Relaxed structures from a DFT study of imidazole adsorbed on Si(100)-(2×1), with one H on each dimer atom

They can include metastable forms and reference structures, such as a clean host or a free molecule. Learned potentials proposed many of the starting structures, and made any amorphous part.

A slab (C3H28N2Si56), relaxed in r2SCAN+rVV10 with the first 32 atoms held:
89
Lattice="10.8715 0 0 0 10.8715 0 0 0 31" pbc="T T F"
H 0.806 0.806 5.006
H 6.239 0.804 5
H 1.912 1.912 5.006
H 7.35 1.914 5
H 3.524 3.524 5.006
H 8.957 3.522 5
H 4.63 4.63 5.006
H 10.068 4.632 5
H 0.804 6.239 5
H 6.242 6.242 5.006
H 7.348 7.348 5.006
H 1.914 7.35 5
H 3.522 8.957 5
H 8.959 8.959 5.006
H 4.632 10.068 5
H 10.066 10.066 5.006
Si 0 0 5.928
Si 5.436 0 5.928
Si 2.718 2.718 5.928
Si 8.154 2.718 5.928
Si 0 5.436 5.928
Si 5.436 5.436 5.928
Si 2.718 8.154 5.928
Si 8.154 8.154 5.928
Si 4.077 1.359 7.287
Si 9.513 1.359 7.287
Si 1.359 4.077 7.287
Si 6.795 4.077 7.287
Si 4.077 6.795 7.287
Si 9.513 6.795 7.287
Si 1.359 9.513 7.287
Si 6.795 9.513 7.287
Si 8.131 0.023 8.645
Si 5.46 2.693 8.644
Si 10.849 2.742 8.643
Si 8.177 5.414 8.643
Si 2.694 5.459 8.644
Si 0.022 8.131 8.644
Si 5.414 8.177 8.644
Si 2.744 10.848 8.642
Si 1.362 1.359 9.914
Si 4.078 4.076 9.916
Si 6.797 6.798 9.919
Si 9.511 9.511 9.92
Si 6.794 1.358 10.086
Si 9.511 4.077 10.082
Si 1.358 6.795 10.084
Si 4.08 9.515 10.085
Si 0.005 -0.001 11.227
Si 2.716 2.719 11.232
Si 5.436 5.436 11.229
Si 8.149 8.159 11.242
Si 8.155 2.717 11.484
Si 10.867 5.438 11.483
Si 2.721 8.155 11.481
Si 5.442 10.868 11.493
Si 9.592 1.277 12.717
Si 3.998 1.432 12.725
Si 1.43 4.001 12.722
Si 6.724 4.159 12.723
Si 4.16 6.725 12.718
Si 9.434 6.872 12.728
Si 6.871 9.436 12.748
Si 1.284 9.587 12.721
Si 2.205 0.507 13.942
Si 0.503 2.211 13.94
Si 4.914 3.243 13.921
Si 3.215 4.944 13.932
Si 7.641 5.95 13.95
Si 10.369 8.66 13.942
Si 8.674 10.365 13.95
Si 5.932 7.649 13.965
H 2.581 0.131 15.339
H 0.124 2.587 15.335
H 5.264 2.889 15.333
H 2.848 5.31 15.332
H 8.023 5.556 15.34
H 10.753 8.283 15.335
H 8.361 10.76 15.348
H 5.54 8.011 15.354
H 5.12 0.188 16.022
C 5.977 0.091 16.671
H 6.573 2.116 16.776
N 6.72 1.161 17.059
N 6.434 9.846 17.192
C 7.72 0.695 17.874
C 7.522 10.212 17.943
H 8.453 1.349 18.313
H 8.1 9.485 18.489

A slab (C3H28N2Si56), relaxed in r2SCAN+rVV10 with the first 32 atoms held:
89
Lattice="10.8715 0 0 0 10.8715 0 0 0 31" pbc="T T F"
H 0.806 0.806 5.006
H 6.239 0.804 5
H 1.912 1.912 5.006
H 7.35 1.914 5
H 3.524 3.524 5.006
H 8.957 3.522 5
H 4.63 4.63 5.006
H 10.068 4.632 5
H 0.804 6.239 5
H 6.242 6.242 5.006
H 7.348 7.348 5.006
H 1.914 7.35 5
H 3.522 8.957 5
H 8.959 8.959 5.006
H 4.632 10.068 5
H 10.066 10.066 5.006
Si 0 0 5.928
Si 5.436 0 5.928
Si 2.718 2.718 5.928
Si 8.154 2.718 5.928
Si 0 5.436 5.928
Si 5.436 5.436 5.928
Si 2.718 8.154 5.928
Si 8.154 8.154 5.928
Si 4.077 1.359 7.287
Si 9.513 1.359 7.287
Si 1.359 4.077 7.287
Si 6.795 4.077 7.287
Si 4.077 6.795 7.287
Si 9.513 6.795 7.287
Si 1.359 9.513 7.287
Si 6.795 9.513 7.287
Si 8.131 0.021 8.644
Si 5.459 2.694 8.644
Si 10.848 2.744 8.643
Si 8.178 5.413 8.644
Si 2.693 5.459 8.643
Si 0.023 8.131 8.645
Si 5.415 8.176 8.644
Si 2.742 10.848 8.643
Si 1.359 1.361 9.914
Si 4.075 4.077 9.915
Si 6.798 6.797 9.92
Si 9.511 9.51 9.921
Si 6.796 1.357 10.084
Si 9.515 4.08 10.085
Si 1.358 6.794 10.086
Si 4.078 9.511 10.083
Si -0.001 0.004 11.227
Si 2.719 2.716 11.232
Si 5.435 5.436 11.228
Si 8.159 8.148 11.244
Si 8.155 2.719 11.48
Si 10.868 5.441 11.492
Si 2.717 8.155 11.484
Si 5.438 10.866 11.484
Si 9.587 1.282 12.722
Si 4.001 1.429 12.722
Si 1.432 3.997 12.724
Si 6.723 4.159 12.715
Si 4.16 6.723 12.723
Si 9.436 6.87 12.75
Si 6.872 9.432 12.73
Si 1.277 9.59 12.717
Si 2.211 0.501 13.94
Si 0.508 2.204 13.941
Si 4.944 3.214 13.932
Si 3.242 4.914 13.92
Si 8.661 10.367 13.945
Si 7.647 5.928 13.963
Si 5.951 7.639 13.951
Si 10.367 8.671 13.952
H 2.586 0.122 15.335
H 0.133 2.579 15.338
H 5.311 2.849 15.332
H 2.888 5.266 15.332
H 5.557 8.019 15.341
H 10.769 8.358 15.35
H 8.285 10.752 15.337
H 8.005 5.532 15.352
H 10.839 5.104 16.009
C 10.804 5.955 16.673
H 1.995 6.397 16.789
N 1.053 6.609 17.076
N 9.723 6.485 17.2
C 0.661 7.628 17.906
C 10.167 7.53 17.97
H 1.367 8.302 18.359
H 9.483 8.151 18.524

A slab (C3H28N2Si56), relaxed in r2SCAN+rVV10 with the first 32 atoms held:
89
Lattice="10.8715 0 0 0 10.8715 0 0 0 31" pbc="T T F"
H 0.806 0.806 5.006
H 6.239 0.804 5
H 1.912 1.912 5.006
H 7.35 1.914 5
H 3.524 3.524 5.006
H 8.957 3.522 5
H 4.63 4.63 5.006
H 10.068 4.632 5
H 0.804 6.239 5
H 6.242 6.242 5.006
H 7.348 7.348 5.006
H 1.914 7.35 5
H 3.522 8.957 5
H 8.959 8.959 5.006
H 4.632 10.068 5
H 10.066 10.066 5.006
Si 0 0 5.928
Si 5.436 0 5.928
Si 2.718 2.718 5.928
Si 8.154 2.718 5.928
Si 0 5.436 5.928
Si 5.436 5.436 5.928
Si 2.718 8.154 5.928
Si 8.154 8.154 5.928
Si 4.077 1.359 7.287
Si 9.513 1.359 7.287
Si 1.359 4.077 7.287
Si 6.795 4.077 7.287
Si 4.077 6.795 7.287
Si 9.513 6.795 7.287
Si 1.359 9.513 7.287
Si 6.795 9.513 7.287
Si 8.133 0.023 8.644
Si 5.459 2.695 8.643
Si 10.849 2.74 8.644
Si 8.178 5.413 8.643
Si 2.694 5.461 8.643
Si 0.024 8.131 8.645
Si 5.411 8.177 8.643
Si 2.741 10.848 8.644
Si 1.359 1.357 9.918
Si 4.078 4.08 9.915
Si 6.793 6.795 9.915
Si 9.515 9.513 9.92
Si 6.797 1.36 10.082
Si 9.515 4.079 10.084
Si 1.359 6.796 10.087
Si 4.073 9.51 10.084
Si 2.714 2.724 11.227
Si 5.438 5.436 11.233
Si 8.152 8.153 11.229
Si 0.005 10.868 11.241
Si 8.157 2.72 11.483
Si 0.001 5.437 11.488
Si 2.718 8.151 11.493
Si 5.436 10.869 11.476
Si 9.59 1.284 12.725
Si 4.007 1.442 12.707
Si 1.442 4.006 12.729
Si 6.722 4.154 12.724
Si 4.152 6.71 12.731
Si 9.434 6.874 12.721
Si 6.869 9.437 12.719
Si 1.279 9.58 12.743
Si 2.215 0.522 13.921
Si 0.506 2.219 13.943
Si 4.933 3.223 13.937
Si 7.65 5.942 13.944
Si 5.947 7.645 13.938
Si 8.655 10.367 13.938
Si 3.23 4.921 13.959
Si 10.348 8.659 13.953
H 2.636 0.183 15.318
H 0.138 2.582 15.344
H 5.314 2.828 15.326
H 8.027 5.569 15.34
H 5.575 8.029 15.335
H 8.273 10.746 15.332
H 2.854 5.282 15.354
H 10.667 8.273 15.354
H 3.048 7.866 15.899
C 2.21 7.865 16.58
N 1.534 6.811 16.978
H 2.064 9.938 16.969
N 1.735 9.004 17.15
C 0.576 7.293 17.833
C 0.68 8.653 17.953
H 10.74 6.637 18.313
H 0.12 9.382 18.513

A slab (C3H28N2Si56), relaxed in r2SCAN+rVV10 with the first 32 atoms held:
89
Lattice="10.8715 0 0 0 10.8715 0 0 0 31" pbc="T T F"
H 0.806 0.806 5.006
H 6.239 0.804 5
H 1.912 1.912 5.006
H 7.35 1.914 5
H 3.524 3.524 5.006
H 8.957 3.522 5
H 4.63 4.63 5.006
H 10.068 4.632 5
H 0.804 6.239 5
H 6.242 6.242 5.006
H 7.348 7.348 5.006
H 1.914 7.35 5
H 3.522 8.957 5
H 8.959 8.959 5.006
H 4.632 10.068 5
H 10.066 10.066 5.006
Si 0 0 5.928
Si 5.436 0 5.928
Si 2.718 2.718 5.928
Si 8.154 2.718 5.928
Si 0 5.436 5.928
Si 5.436 5.436 5.928
Si 2.718 8.154 5.928
Si 8.154 8.154 5.928
Si 4.077 1.359 7.287
Si 9.513 1.359 7.287
Si 1.359 4.077 7.287
Si 6.795 4.077 7.287
Si 4.077 6.795 7.287
Si 9.513 6.795 7.287
Si 1.359 9.513 7.287
Si 6.795 9.513 7.287
Si 8.127 0.024 8.643
Si 5.455 2.696 8.644
Si 10.851 2.742 8.645
Si 8.18 5.412 8.642
Si 2.695 5.457 8.645
Si 0.024 8.128 8.643
Si 5.412 8.18 8.643
Si 2.741 10.852 8.645
Si 1.362 1.364 9.924
Si 4.072 4.074 9.923
Si 6.796 6.796 9.911
Si 9.511 9.511 9.911
Si 6.79 1.36 10.084
Si 9.516 4.078 10.085
Si 1.358 6.792 10.085
Si 4.076 9.518 10.084
Si 5.439 5.438 11.223
Si 8.153 8.155 11.229
Si 10.869 10.869 11.223
Si 2.715 2.721 11.255
Si 5.429 0.007 11.493
Si 8.152 2.718 11.478
Si 0.005 5.431 11.494
Si 2.718 8.155 11.478
Si 9.592 1.284 12.71
Si 6.715 4.152 12.714
Si 4.151 6.715 12.71
Si 9.435 6.872 12.722
Si 6.87 9.437 12.722
Si 1.284 9.592 12.714
Si 3.996 1.439 12.753
Si 1.434 4.001 12.758
Si 7.642 5.942 13.933
Si 5.939 7.644 13.931
Si 10.365 8.665 13.933
Si 8.663 10.368 13.931
Si 2.195 0.502 13.956
Si 0.492 2.201 13.959
Si 4.934 3.24 13.957
Si 3.234 4.943 13.959
H 2.56 0.063 15.335
H 0.034 2.553 15.332
H 5.372 2.876 15.335
H 2.883 5.401 15.332
H 8.017 5.565 15.331
H 5.56 8.018 15.328
H 10.742 8.29 15.331
H 8.289 10.747 15.329
N 2.608 2.819 16.563
H 1.121 4.313 16.947
H 4.068 1.359 17.095
C 3.334 2.095 17.381
C 1.823 3.61 17.365
N 3.052 2.384 18.678
C 2.081 3.357 18.683
H 3.475 1.962 19.487
H 1.68 3.762 19.596

A slab (C3H28N2Si56), relaxed in r2SCAN+rVV10 with the first 32 atoms held:
89
Lattice="10.8715 0 0 0 10.8715 0 0 0 31" pbc="T T F"
H 0.806 0.806 5.006
H 6.239 0.804 5
H 1.912 1.912 5.006
H 7.35 1.914 5
H 3.524 3.524 5.006
H 8.957 3.522 5
H 4.63 4.63 5.006
H 10.068 4.632 5
H 0.804 6.239 5
H 6.242 6.242 5.006
H 7.348 7.348 5.006
H 1.914 7.35 5
H 3.522 8.957 5
H 8.959 8.959 5.006
H 4.632 10.068 5
H 10.066 10.066 5.006
Si 0 0 5.928
Si 5.436 0 5.928
Si 2.718 2.718 5.928
Si 8.154 2.718 5.928
Si 0 5.436 5.928
Si 5.436 5.436 5.928
Si 2.718 8.154 5.928
Si 8.154 8.154 5.928
Si 4.077 1.359 7.287
Si 9.513 1.359 7.287
Si 1.359 4.077 7.287
Si 6.795 4.077 7.287
Si 4.077 6.795 7.287
Si 9.513 6.795 7.287
Si 1.359 9.513 7.287
Si 6.795 9.513 7.287
Si 8.128 0.026 8.645
Si 5.459 2.695 8.643
Si 10.852 2.732 8.647
Si 8.173 5.423 8.645
Si 2.695 5.458 8.643
Si 0.025 8.129 8.644
Si 5.429 8.171 8.64
Si 2.725 10.855 8.643
Si 4.077 4.076 9.917
Si 6.813 6.81 9.947
Si 9.513 9.514 9.915
Si 1.337 1.342 9.95
Si 4.079 9.512 10.043
Si 6.795 1.363 10.086
Si 9.514 4.082 10.064
Si 1.36 6.793 10.084
Si 2.713 2.716 11.234
Si 5.441 5.435 11.233
Si 8.182 8.181 11.272
Si 10.844 10.839 11.28
Si 2.744 8.16 11.448
Si 8.162 2.737 11.472
Si 10.863 5.429 11.476
Si 5.407 10.868 11.453
Si 9.574 1.303 12.737
Si 3.995 1.432 12.723
Si 1.432 4.001 12.724
Si 6.72 4.154 12.728
Si 4.15 6.717 12.715
Si 9.442 6.858 12.746
Si 6.826 9.444 12.706
Si 1.316 9.56 12.714
Si 2.215 0.492 13.948
Si 0.518 2.206 13.949
Si 4.927 3.222 13.939
Si 3.225 4.927 13.937
Si 5.927 7.646 13.944
Si 7.636 5.944 13.958
Si 8.147 10.838 14.044
Si 10.846 8.194 14.087
H 7.191 0.9 14.716
H 0.921 7.255 14.762
H 2.599 0.126 15.342
H 0.156 2.597 15.347
H 5.295 2.853 15.337
H 2.856 5.304 15.333
H 5.54 8.028 15.335
H 8.003 5.57 15.356
N 10.102 9.03 15.414
C 8.935 9.941 15.542
H 8.117 9.329 15.969
H 9.601 0.944 16.214
N 9.305 0.042 16.583
C 10.792 9.194 16.637
H 0.696 8.499 16.919
C 10.359 10.27 17.299
H 10.705 10.662 18.242
